Relaxed surfaces of CMo2F2 (P-3m1)

Miller indices refer to the conventional cell with roughly a = 3.3 Å, c = 6.8 Å. A slab's termination, or an adsorbate's site, needn't be the most stable one. Unless it was free, the lattice is the bulk crystal's, which may come from another functional.

A (0001) slab (2 C, 4 F and 4 Mo atoms), relaxed in r2SCAN+D4:
10
Lattice="3.2842 0 0 -1.6421 2.8442 0 0 0 25.3795" pbc="T T F"
F 0 1.896 7.264
Mo 1.642 0.948 8.535
C 0 0 9.486
Mo 0 1.896 10.434
F 1.642 0.948 11.694
F 0 1.896 13.686
Mo 1.642 0.948 14.945
C 0 0 15.894
Mo 0 1.896 16.844
F 1.642 0.948 18.115
